Relaxed crystal structures

SrCeIr4Ge4 (P4/mmm), relaxed in r2SCAN:
{"group": "P4/mmm", "cell": {"a": 4.192, "c": 10.584}, "sites": [["Sr", "1a", 0, 0, 0], ["Ce", "1d", 0.5, 0.5, 0.5], ["Ir", "4i", 0, 0.5, 0.256], ["Ge", "2g", 0, 0, 0.3757], ["Ge", "2h", 0.5, 0.5, 0.1299]]}
